Relaxed structures from a DFT study of the etch step (*N)2(*NH)SiH + HF(g) + H2O(g) → (*N)2(*NH)SiF + H2(g) + H2O(g) (HF replacing H, with H2O as the proton's relay) on β-Si3N4(0001) with 6.0 NH2 and 6.0 NH per nm²

They can include metastable forms, forms that only their symmetry keeps from distorting, and reference structures, such as a clean host or a free molecule. Many lattices were held, and may come from another functional. Learned potentials proposed many of the starting structures, and made any amorphous part.

A slab (1 F, 47 H, 68 N, 1 O and 45 Si atoms), relaxed in r2SCAN+rVV10 with the first 60 atoms held:
162
Lattice="13.1581 0 0 -6.5791 11.3953 0 0 0 25" pbc="T T F"
H 10.907 0.976 6
H 6.859 1.361 6
H 1.971 1.461 6
H 4.328 4.775 6
H 0.28 5.159 6
H 8.55 5.26 6
H -2.251 8.573 6
H 6.859 8.958 6
H 1.971 9.058 6
H 4.546 1.866 6.36
H -0.657 2.727 6.36
H 9.269 3.005 6.359
H -2.033 5.664 6.36
H 5.922 6.525 6.36
H 2.689 6.803 6.359
H 4.546 9.463 6.36
H -0.657 10.323 6.36
H -3.89 10.602 6.359
N 8.772 0 7.197
Si 10.487 0.212 7.197
Si 7.731 1.379 7.197
Si 1.52 2.207 7.197
N -0.203 2.392 7.197
N 4.609 2.426 7.197
N 8.752 2.779 7.197
N 2.193 3.798 7.197
Si 3.908 4.011 7.197
Si 1.152 5.177 7.197
Si 8.099 6.006 7.197
N -1.97 6.225 7.197
N 6.376 6.191 7.197
N 2.173 6.577 7.197
N -4.386 7.597 7.197
Si -2.672 7.809 7.197
Si 7.731 8.975 7.197
Si 1.52 9.804 7.197
N -0.203 9.989 7.197
N 4.609 10.023 7.197
N -4.406 10.375 7.197
N 4.386 0 8.649
N 10.985 1.02 8.649
N 1.97 1.372 8.649
N 6.783 1.406 8.649
Si 5.059 1.591 8.649
Si -1.152 2.42 8.649
Si 9.251 3.586 8.649
N -2.193 3.799 8.649
N 4.406 4.818 8.649
N 0.203 5.205 8.649
N 8.549 5.171 8.649
Si -1.52 5.389 8.649
Si 5.427 6.218 8.649
Si 2.672 7.384 8.649
N 4.386 7.597 8.649
N -2.173 8.617 8.649
N 1.97 8.969 8.649
N 6.782 9.003 8.649
Si 5.059 9.188 8.649
Si -1.152 10.017 8.649
Si -3.908 11.183 8.649
N 8.773 0.001 10.129
Si 10.493 0.2 10.103
Si 7.74 1.39 10.101
Si 1.505 2.217 10.083
N -0.22 2.392 10.097
N 4.617 2.416 10.095
N 8.761 2.794 10.096
N 2.191 3.804 10.127
Si 3.912 4.003 10.103
Si 1.156 5.194 10.107
Si 8.084 6.005 10.103
N -1.96 6.209 10.097
N 6.358 6.185 10.097
N 2.18 6.593 10.094
N 8.772 7.595 10.129
Si -2.665 7.795 10.102
Si 7.738 8.985 10.102
Si 1.507 9.805 10.102
N -0.218 9.989 10.093
N 4.618 10.01 10.094
N -4.395 10.384 10.093
N 1.971 1.38 11.515
Si 5.076 1.584 11.549
N 4.388 0 11.649
N 10.986 1.001 11.559
N 6.795 1.414 11.554
Si -1.162 2.401 11.562
Si 9.249 3.604 11.559
N 4.403 4.8 11.562
N 0.22 5.215 11.564
N 8.534 5.178 11.558
Si -1.498 5.387 11.563
Si 5.414 6.204 11.56
Si 2.668 7.4 11.555
N 4.387 7.598 11.646
N -2.172 8.604 11.552
N 1.954 8.975 11.555
N 6.796 9.02 11.555
Si 5.076 9.185 11.557
Si -1.163 10.004 11.554
Si -3.911 11.195 11.55
N -2.187 3.796 11.661
N -0.144 2.379 12.946
N 4.561 2.46 12.927
N 8.748 2.728 12.938
N 6.42 6.216 12.941
N -2.027 6.259 12.934
N 2.17 6.522 12.928
N -0.156 10.014 12.934
N 4.564 10.051 12.938
N -4.425 10.355 12.943
Si 10.479 0.227 13.028
Si 7.726 1.361 13.014
Si 1.553 2.21 12.959
Si 3.892 4.033 13.033
Si 1.138 5.168 13.048
Si 8.116 6.019 13.018
Si -2.688 7.834 13.017
Si 7.719 8.979 13.024
Si 1.538 9.801 13.021
N 2.188 3.79 13.192
N -4.392 7.612 13.179
N 2.19 11.393 13.185
H 9.509 2.674 13.617
H -2.455 5.629 13.614
H 2.896 6.522 13.644
H 6.08 6.897 13.622
H 4.165 9.416 13.63
H -0.516 10.662 13.633
H 4.405 1.837 13.711
H -0.509 2.998 13.666
H -3.704 10.35 13.664
H 2.019 1.358 14.099
N 10.894 1.133 14.435
N 6.727 1.323 14.437
N 4.332 4.901 14.448
N 8.689 5.187 14.421
N -2.239 8.733 14.426
N 6.718 8.893 14.431
N 2.088 8.966 14.427
N 0.22 5.202 14.48
H 6.214 2.172 14.64
H 8.389 4.23 14.55
H 5.301 5.132 14.607
H -0.575 5.815 14.561
H 1.75 8.025 14.585
H -1.249 8.886 14.569
H 6.077 9.661 14.582
H 11.857 1.339 14.659
H 0.235 4.468 15.173
H 10.378 0.889 15.269
H 7.24 1.026 15.259
H 3.841 4.648 15.295
H 8.632 5.716 15.281
H -2.678 8.401 15.276
H 7.228 8.675 15.277
H 2.072 9.51 15.279
H 2.454 1.99 15.472
F -0.053 2.723 16.285
O 2.429 2.288 16.407
H 0.887 2.561 16.433
H 2.659 1.505 16.92

A slab (1 F, 47 H, 68 N, 1 O and 45 Si atoms), relaxed in r2SCAN+rVV10 with the first 60 atoms held:
162
Lattice="13.1581 0 0 -6.5791 11.3953 0 0 0 25" pbc="T T F"
H 10.907 0.976 6
H 6.859 1.361 6
H 1.971 1.461 6
H 4.328 4.775 6
H 0.28 5.159 6
H 8.55 5.26 6
H -2.251 8.573 6
H 6.859 8.958 6
H 1.971 9.058 6
H 4.546 1.866 6.36
H -0.657 2.727 6.36
H 9.269 3.005 6.359
H -2.033 5.664 6.36
H 5.922 6.525 6.36
H 2.689 6.803 6.359
H 4.546 9.463 6.36
H -0.657 10.323 6.36
H -3.89 10.602 6.359
N 8.772 0 7.197
Si 10.487 0.212 7.197
Si 7.731 1.379 7.197
Si 1.52 2.207 7.197
N -0.203 2.392 7.197
N 4.609 2.426 7.197
N 8.752 2.779 7.197
N 2.193 3.798 7.197
Si 3.908 4.011 7.197
Si 1.152 5.177 7.197
Si 8.099 6.006 7.197
N -1.97 6.225 7.197
N 6.376 6.191 7.197
N 2.173 6.577 7.197
N -4.386 7.597 7.197
Si -2.672 7.809 7.197
Si 7.731 8.975 7.197
Si 1.52 9.804 7.197
N -0.203 9.989 7.197
N 4.609 10.023 7.197
N -4.406 10.375 7.197
N 4.386 0 8.649
N 10.985 1.02 8.649
N 1.97 1.372 8.649
N 6.783 1.406 8.649
Si 5.059 1.591 8.649
Si -1.152 2.42 8.649
Si 9.251 3.586 8.649
N -2.193 3.799 8.649
N 4.406 4.818 8.649
N 0.203 5.205 8.649
N 8.549 5.171 8.649
Si -1.52 5.389 8.649
Si 5.427 6.218 8.649
Si 2.672 7.384 8.649
N 4.386 7.597 8.649
N -2.173 8.617 8.649
N 1.97 8.969 8.649
N 6.782 9.003 8.649
Si 5.059 9.188 8.649
Si -1.152 10.017 8.649
Si -3.908 11.183 8.649
N 8.772 0 10.131
Si 10.493 0.199 10.102
Si 7.739 1.391 10.102
Si 1.507 2.216 10.085
N -0.219 2.39 10.097
N 4.616 2.414 10.096
N 8.761 2.793 10.095
N 2.192 3.803 10.124
Si 3.914 4.001 10.102
Si 1.158 5.194 10.102
Si 8.086 6.006 10.102
N -1.961 6.211 10.095
N 6.36 6.187 10.094
N 2.18 6.593 10.095
N -4.385 7.596 10.128
Si -2.665 7.797 10.102
Si 7.737 8.984 10.102
Si 1.505 9.805 10.102
N -0.22 9.991 10.095
N 4.618 10.01 10.094
N -4.4 10.388 10.095
N 1.969 1.385 11.533
N 10.99 1.001 11.557
N 6.794 1.418 11.555
Si 5.075 1.585 11.554
Si -1.165 2.404 11.559
Si 9.248 3.605 11.557
N 4.41 4.8 11.556
N 0.216 5.218 11.557
N 8.536 5.178 11.556
Si -1.504 5.39 11.56
Si 5.418 6.205 11.558
Si 2.668 7.402 11.558
N 4.386 7.595 11.646
N -2.173 8.604 11.554
N 1.951 8.974 11.556
N 6.794 9.009 11.553
Si 5.076 9.182 11.556
Si -1.165 10.005 11.557
Si -3.914 11.193 11.556
N 4.384 0.001 11.652
N -2.188 3.798 11.654
Si 1.534 2.244 12.944
N -0.152 2.403 12.949
N 4.557 2.457 12.932
N 8.753 2.727 12.936
N 6.422 6.212 12.939
N -2.014 6.261 12.937
N 2.17 6.53 12.94
N -0.159 10.015 12.937
N 4.562 10.049 12.935
N -4.442 10.347 12.934
Si 10.474 0.224 13.021
Si 7.726 1.365 13.017
Si 3.901 4.035 13.026
Si 1.138 5.173 13.025
Si 8.118 6.013 13.019
Si -2.686 7.834 13.022
Si 7.716 8.969 13.023
Si 1.536 9.804 13.021
N 8.769 -0.001 13.182
N 2.192 3.803 13.156
N -4.39 7.606 13.179
H 9.509 2.682 13.621
H -0.472 3.109 13.617
H -2.421 5.63 13.628
H 2.924 6.483 13.628
H 6.079 6.888 13.624
H 4.161 9.414 13.626
H -0.511 10.674 13.63
H 4.317 1.83 13.693
H -3.784 10.426 13.706
F 2.005 1.436 14.273
N 10.912 1.131 14.425
N 6.73 1.315 14.431
N 4.312 4.915 14.441
N 0.157 5.061 14.434
N 8.687 5.182 14.423
N -2.238 8.724 14.436
N 6.712 8.878 14.426
N 2.096 8.975 14.427
H 11.893 1.326 14.567
H 6.147 2.121 14.614
H 8.373 4.231 14.559
H 5.284 5.135 14.607
H -0.512 5.795 14.615
H 1.79 8.022 14.571
H -1.25 8.883 14.582
H 6.077 9.65 14.58
H 10.47 0.818 15.28
H 7.217 1.031 15.27
H 3.826 4.617 15.28
H 0.653 4.77 15.27
H 8.629 5.717 15.28
H -2.683 8.392 15.282
H 7.217 8.649 15.273
H 2.063 9.512 15.283
H 2.174 2.787 15.629
H -2.506 11.223 15.739
H 4.05 0.46 16.137
O 2.23 3.456 16.329
H 2.228 2.955 17.149

A slab (1 F, 47 H, 68 N, 1 O and 45 Si atoms), relaxed in r2SCAN+rVV10 with the first 60 atoms held:
162
Lattice="13.1581 0 0 -6.5791 11.3953 0 0 0 25" pbc="T T F"
H 10.907 0.976 6
H 6.859 1.361 6
H 1.971 1.461 6
H 4.328 4.775 6
H 0.28 5.159 6
H 8.55 5.26 6
H -2.251 8.573 6
H 6.859 8.958 6
H 1.971 9.058 6
H 4.546 1.866 6.36
H -0.657 2.727 6.36
H 9.269 3.005 6.359
H -2.033 5.664 6.36
H 5.922 6.525 6.36
H 2.689 6.803 6.359
H 4.546 9.463 6.36
H -0.657 10.323 6.36
H -3.89 10.602 6.359
N 8.772 0 7.197
Si 10.487 0.212 7.197
Si 7.731 1.379 7.197
Si 1.52 2.207 7.197
N -0.203 2.392 7.197
N 4.609 2.426 7.197
N 8.752 2.779 7.197
N 2.193 3.798 7.197
Si 3.908 4.011 7.197
Si 1.152 5.177 7.197
Si 8.099 6.006 7.197
N -1.97 6.225 7.197
N 6.376 6.191 7.197
N 2.173 6.577 7.197
N -4.386 7.597 7.197
Si -2.672 7.809 7.197
Si 7.731 8.975 7.197
Si 1.52 9.804 7.197
N -0.203 9.989 7.197
N 4.609 10.023 7.197
N -4.406 10.375 7.197
N 4.386 0 8.649
N 10.985 1.02 8.649
N 1.97 1.372 8.649
N 6.783 1.406 8.649
Si 5.059 1.591 8.649
Si -1.152 2.42 8.649
Si 9.251 3.586 8.649
N -2.193 3.799 8.649
N 4.406 4.818 8.649
N 0.203 5.205 8.649
N 8.549 5.171 8.649
Si -1.52 5.389 8.649
Si 5.427 6.218 8.649
Si 2.672 7.384 8.649
N 4.386 7.597 8.649
N -2.173 8.617 8.649
N 1.97 8.969 8.649
N 6.782 9.003 8.649
Si 5.059 9.188 8.649
Si -1.152 10.017 8.649
Si -3.908 11.183 8.649
N 8.773 0.001 10.134
Si 10.496 0.201 10.103
Si 7.739 1.391 10.101
Si 1.508 2.218 10.088
N -0.219 2.394 10.095
N 4.62 2.415 10.096
N 8.759 2.795 10.098
N 2.194 3.806 10.12
Si 3.914 4.002 10.105
Si 1.159 5.193 10.101
Si 8.084 6.004 10.102
N -1.96 6.213 10.096
N 6.36 6.185 10.095
N 2.181 6.593 10.095
N 8.772 7.593 10.129
Si -2.668 7.796 10.099
Si 7.737 8.982 10.102
Si 1.51 9.803 10.102
N -0.216 9.989 10.092
N 4.619 10.01 10.095
N -4.395 10.381 10.095
N 1.972 1.387 11.519
Si -1.165 10.007 11.546
Si -3.917 11.204 11.548
N 10.99 1.004 11.558
N 6.792 1.415 11.558
Si 5.068 1.585 11.556
Si -1.156 2.406 11.563
Si 9.253 3.607 11.558
N 4.415 4.795 11.563
N 0.217 5.22 11.556
N 8.536 5.179 11.56
Si -1.5 5.39 11.56
Si 5.418 6.202 11.559
Si 2.67 7.395 11.559
N 4.388 7.593 11.647
N -2.177 8.609 11.551
N 1.959 8.971 11.555
N 6.796 9.005 11.554
Si 5.077 9.18 11.555
N -2.194 11.393 11.65
N -2.186 3.8 11.656
N -0.148 2.403 12.947
N 4.558 2.443 12.942
N 8.761 2.726 12.939
N 6.426 6.225 12.939
N -2.017 6.266 12.937
N 2.176 6.519 12.942
N -0.15 9.999 12.921
N 4.563 10.047 12.935
N -4.456 10.364 12.932
Si 10.48 0.224 13.021
Si 7.735 1.363 13.004
Si 1.553 2.196 12.99
Si 3.897 4.022 13.033
Si 1.149 5.152 13.019
Si 8.12 6.021 13.02
Si -2.69 7.838 13.01
Si 7.713 8.979 13.027
Si 1.546 9.799 13.018
N 2.195 3.789 13.158
N -4.388 7.617 13.184
N 2.191 11.393 13.184
H 9.528 2.662 13.612
H -0.465 3.107 13.618
H -2.434 5.635 13.623
H 2.931 6.462 13.628
H 6.083 6.906 13.62
H 4.168 9.414 13.631
H -0.521 10.61 13.639
H 4.261 1.827 13.694
H -3.932 10.601 13.766
H 1.994 1.375 14.135
N 10.909 1.131 14.426
N 4.335 4.908 14.444
N 0.149 5.059 14.421
N 8.691 5.191 14.424
N 6.722 8.896 14.436
N 2.088 8.974 14.431
N 6.752 1.369 14.459
H 8.401 4.229 14.536
H 5.314 5.147 14.534
N -2.179 8.688 14.46
H 11.887 1.354 14.551
H 6.196 2.216 14.556
H -0.52 5.796 14.589
H 1.812 8.01 14.556
H -1.167 8.67 14.566
H 6.081 9.662 14.594
H 5.373 0.332 15.041
H -2.209 10.477 15.053
H 10.495 0.796 15.287
H 7.35 1.28 15.276
H 3.998 4.454 15.287
H 0.631 4.782 15.266
H 8.585 5.708 15.287
H -2.594 8.244 15.275
H 7.221 8.66 15.284
H 2.023 9.501 15.292
O -2.043 11.372 15.435
H 3.845 1.285 15.898
F 3.649 2.209 16.103

A slab (1 F, 47 H, 68 N, 1 O and 45 Si atoms), relaxed in r2SCAN+rVV10 with the first 60 atoms held:
162
Lattice="13.1581 0 0 -6.5791 11.3953 0 0 0 25" pbc="T T F"
H 10.907 0.976 6
H 6.859 1.361 6
H 1.971 1.461 6
H 4.328 4.775 6
H 0.28 5.159 6
H 8.55 5.26 6
H -2.251 8.573 6
H 6.859 8.958 6
H 1.971 9.058 6
H 4.546 1.866 6.36
H -0.657 2.727 6.36
H 9.269 3.005 6.359
H -2.033 5.664 6.36
H 5.922 6.525 6.36
H 2.689 6.803 6.359
H 4.546 9.463 6.36
H -0.657 10.323 6.36
H -3.89 10.602 6.359
N 8.772 0 7.197
Si 10.487 0.212 7.197
Si 7.731 1.379 7.197
Si 1.52 2.207 7.197
N -0.203 2.392 7.197
N 4.609 2.426 7.197
N 8.752 2.779 7.197
N 2.193 3.798 7.197
Si 3.908 4.011 7.197
Si 1.152 5.177 7.197
Si 8.099 6.006 7.197
N -1.97 6.225 7.197
N 6.376 6.191 7.197
N 2.173 6.577 7.197
N -4.386 7.597 7.197
Si -2.672 7.809 7.197
Si 7.731 8.975 7.197
Si 1.52 9.804 7.197
N -0.203 9.989 7.197
N 4.609 10.023 7.197
N -4.406 10.375 7.197
N 4.386 0 8.649
N 10.985 1.02 8.649
N 1.97 1.372 8.649
N 6.783 1.406 8.649
Si 5.059 1.591 8.649
Si -1.152 2.42 8.649
Si 9.251 3.586 8.649
N -2.193 3.799 8.649
N 4.406 4.818 8.649
N 0.203 5.205 8.649
N 8.549 5.171 8.649
Si -1.52 5.389 8.649
Si 5.427 6.218 8.649
Si 2.672 7.384 8.649
N 4.386 7.597 8.649
N -2.173 8.617 8.649
N 1.97 8.969 8.649
N 6.782 9.003 8.649
Si 5.059 9.188 8.649
Si -1.152 10.017 8.649
Si -3.908 11.183 8.649
Si 10.495 0.2 10.103
Si 7.739 1.389 10.103
Si 1.504 2.215 10.089
N -0.221 2.394 10.095
N 4.618 2.413 10.098
N 8.759 2.793 10.096
N 2.193 3.803 10.125
Si 3.914 4 10.103
Si 1.159 5.192 10.102
Si 8.085 6.004 10.103
N -1.961 6.211 10.098
N 6.36 6.188 10.095
N 2.181 6.592 10.095
N -4.386 7.595 10.134
Si -2.666 7.796 10.101
Si 7.738 8.985 10.102
Si 1.509 9.803 10.102
N -0.217 9.986 10.093
N 4.619 10.01 10.095
N -4.395 10.382 10.087
N 2.194 11.394 10.131
N 1.959 1.376 11.522
Si -3.911 11.203 11.536
N 10.991 1.001 11.557
N 6.795 1.412 11.557
Si 5.076 1.584 11.558
Si -1.158 2.403 11.564
Si 9.247 3.6 11.56
N 4.409 4.799 11.56
N 0.216 5.218 11.556
N 8.535 5.177 11.559
Si -1.502 5.383 11.56
Si 5.414 6.204 11.557
Si 2.669 7.397 11.559
N 4.387 7.597 11.647
N -2.167 8.601 11.56
N 1.95 8.969 11.557
N 6.798 9.023 11.559
Si 5.075 9.185 11.558
Si -1.158 10.006 11.552
N -2.192 11.39 11.645
N -2.19 3.795 11.657
N -0.147 2.402 12.948
N 4.558 2.447 12.933
N 8.747 2.729 12.941
N -2.017 6.249 12.946
N 6.422 6.226 12.937
N 2.176 6.517 12.94
N -0.162 10.014 12.943
N 4.565 10.049 12.939
N -4.402 10.336 12.925
Si 10.474 0.226 13.02
Si 7.722 1.364 13.024
Si 1.554 2.197 12.991
Si 3.9 4.021 13.028
Si 1.149 5.152 13.018
Si 8.114 6.011 13.02
Si -2.687 7.819 13.009
Si 7.725 8.971 13.022
Si 1.539 9.803 13.019
N 2.196 3.789 13.163
N -4.385 7.605 13.185
N 2.191 11.392 13.173
H 9.504 2.678 13.624
H -0.468 3.101 13.62
H -2.448 5.613 13.62
H 2.931 6.467 13.627
H 6.076 6.897 13.624
H 4.152 9.415 13.625
H -3.624 10.307 13.575
H -0.472 10.737 13.598
H 4.357 1.862 13.739
H 1.985 1.381 14.147
N 10.903 1.135 14.422
N 6.741 1.255 14.435
N 4.339 4.907 14.441
N 0.151 5.061 14.423
N 8.677 5.184 14.429
H -1.198 8.892 14.444
N 6.737 8.91 14.434
N 2.097 8.971 14.423
H 8.37 4.227 14.549
H 5.324 5.115 14.544
N -2.196 8.685 14.465
H 11.879 1.355 14.563
H -0.52 5.798 14.584
H 1.805 8.012 14.556
H 6.068 9.655 14.573
H 6.074 1.965 14.699
H 10.456 0.842 15.28
H 7.208 0.889 15.253
H 3.978 4.479 15.287
H 0.642 4.804 15.27
H 8.566 5.71 15.286
H -2.388 8.091 15.27
H 7.225 8.679 15.29
H 2.061 9.499 15.284
H -2.937 10.136 15.366
H -4.242 10.979 15.371
H 3.799 0.845 15.908
F 4.14 1.759 15.905
O -3.418 10.851 15.863

A slab (1 F, 47 H, 68 N, 1 O and 45 Si atoms), relaxed in r2SCAN+rVV10 with the first 60 atoms held:
162
Lattice="13.1581 0 0 -6.5791 11.3953 0 0 0 25" pbc="T T F"
H 10.907 0.976 6
H 6.859 1.361 6
H 1.971 1.461 6
H 4.328 4.775 6
H 0.28 5.159 6
H 8.55 5.26 6
H -2.251 8.573 6
H 6.859 8.958 6
H 1.971 9.058 6
H 4.546 1.866 6.36
H -0.657 2.727 6.36
H 9.269 3.005 6.359
H -2.033 5.664 6.36
H 5.922 6.525 6.36
H 2.689 6.803 6.359
H 4.546 9.463 6.36
H -0.657 10.323 6.36
H -3.89 10.602 6.359
N 8.772 0 7.197
Si 10.487 0.212 7.197
Si 7.731 1.379 7.197
Si 1.52 2.207 7.197
N -0.203 2.392 7.197
N 4.609 2.426 7.197
N 8.752 2.779 7.197
N 2.193 3.798 7.197
Si 3.908 4.011 7.197
Si 1.152 5.177 7.197
Si 8.099 6.006 7.197
N -1.97 6.225 7.197
N 6.376 6.191 7.197
N 2.173 6.577 7.197
N -4.386 7.597 7.197
Si -2.672 7.809 7.197
Si 7.731 8.975 7.197
Si 1.52 9.804 7.197
N -0.203 9.989 7.197
N 4.609 10.023 7.197
N -4.406 10.375 7.197
N 4.386 0 8.649
N 10.985 1.02 8.649
N 1.97 1.372 8.649
N 6.783 1.406 8.649
Si 5.059 1.591 8.649
Si -1.152 2.42 8.649
Si 9.251 3.586 8.649
N -2.193 3.799 8.649
N 4.406 4.818 8.649
N 0.203 5.205 8.649
N 8.549 5.171 8.649
Si -1.52 5.389 8.649
Si 5.427 6.218 8.649
Si 2.672 7.384 8.649
N 4.386 7.597 8.649
N -2.173 8.617 8.649
N 1.97 8.969 8.649
N 6.782 9.003 8.649
Si 5.059 9.188 8.649
Si -1.152 10.017 8.649
Si -3.908 11.183 8.649
N 8.774 0.001 10.128
Si 10.495 0.201 10.105
Si 7.741 1.392 10.101
Si 1.505 2.215 10.086
N -0.22 2.391 10.097
N 4.619 2.415 10.095
N 8.761 2.795 10.098
N 2.191 3.802 10.119
Si 3.909 3.999 10.099
Si 1.157 5.191 10.103
Si 8.088 6.006 10.103
N -1.963 6.209 10.097
N 6.361 6.19 10.096
N 2.18 6.592 10.094
N 8.77 7.598 10.132
Si -2.665 7.796 10.102
Si 7.737 8.988 10.103
Si 1.507 9.806 10.1
N -0.219 9.988 10.094
N 4.617 10.008 10.096
N -4.396 10.385 10.093
N 1.974 1.382 11.516
Si 5.411 6.202 11.549
Si -3.909 11.202 11.548
N 4.389 0 11.649
N 10.993 0.997 11.561
N 6.796 1.416 11.553
Si 5.078 1.585 11.55
Si -1.153 2.398 11.569
Si 9.252 3.603 11.562
N 4.402 4.801 11.553
N 0.217 5.215 11.556
N 8.541 5.182 11.558
Si -1.5 5.385 11.562
Si 2.66 7.398 11.558
N -2.174 8.602 11.555
N 1.953 8.975 11.554
N 6.794 9.027 11.564
Si 5.071 9.184 11.559
Si -1.163 10.002 11.555
N -2.184 3.793 11.664
N 4.383 7.594 11.655
N -0.134 2.368 12.948
N 4.569 2.462 12.931
N 8.745 2.732 12.942
N 6.427 6.196 12.926
N -2.009 6.264 12.938
N 2.154 6.526 12.938
N -0.16 10.008 12.938
N 4.546 10.037 12.949
N -4.41 10.354 12.947
Si 10.479 0.233 13.033
Si 7.725 1.363 13.015
Si 1.564 2.206 12.976
Si 3.891 4.03 13.018
Si 1.131 5.157 13.033
Si 8.125 6.014 13.022
Si -2.68 7.831 13.024
Si 7.734 8.979 13.025
Si 1.533 9.807 13.015
N 2.193 3.8 13.159
N -4.39 7.609 13.184
N 2.19 11.394 13.173
H 9.51 2.669 13.618
H -2.394 5.63 13.638
H 2.891 6.515 13.643
H 4.035 9.41 13.578
H -3.642 10.288 13.618
H -0.51 10.673 13.628
H 4.321 1.833 13.688
H -0.49 2.983 13.678
H 5.984 6.705 13.681
H 2.097 1.418 14.108
N 10.875 1.139 14.436
N 6.727 1.298 14.431
N 4.339 4.904 14.443
N 0.17 5.071 14.442
N 8.672 5.197 14.434
N -2.261 8.746 14.425
N 2.105 8.976 14.419
H 5.883 9.482 14.378
N 6.805 9.067 14.497
H 6.153 2.106 14.628
H 8.406 4.235 14.59
H 1.763 8.037 14.579
H -1.285 8.931 14.609
H 11.826 1.359 14.702
H 5.324 4.97 14.659
H -0.517 5.77 14.675
H 6.757 8.232 15.066
H 1.883 0.114 15.199
H 0.477 4.52 15.23
H 10.338 0.898 15.258
H 7.223 1.006 15.263
H 3.806 4.64 15.262
H 8.723 5.733 15.288
H -2.767 8.512 15.269
H 2.087 9.523 15.27
H -5.696 10.402 15.506
O -5.245 11.186 15.929
H 0.529 1.039 16.105
F 0.078 1.915 16.126
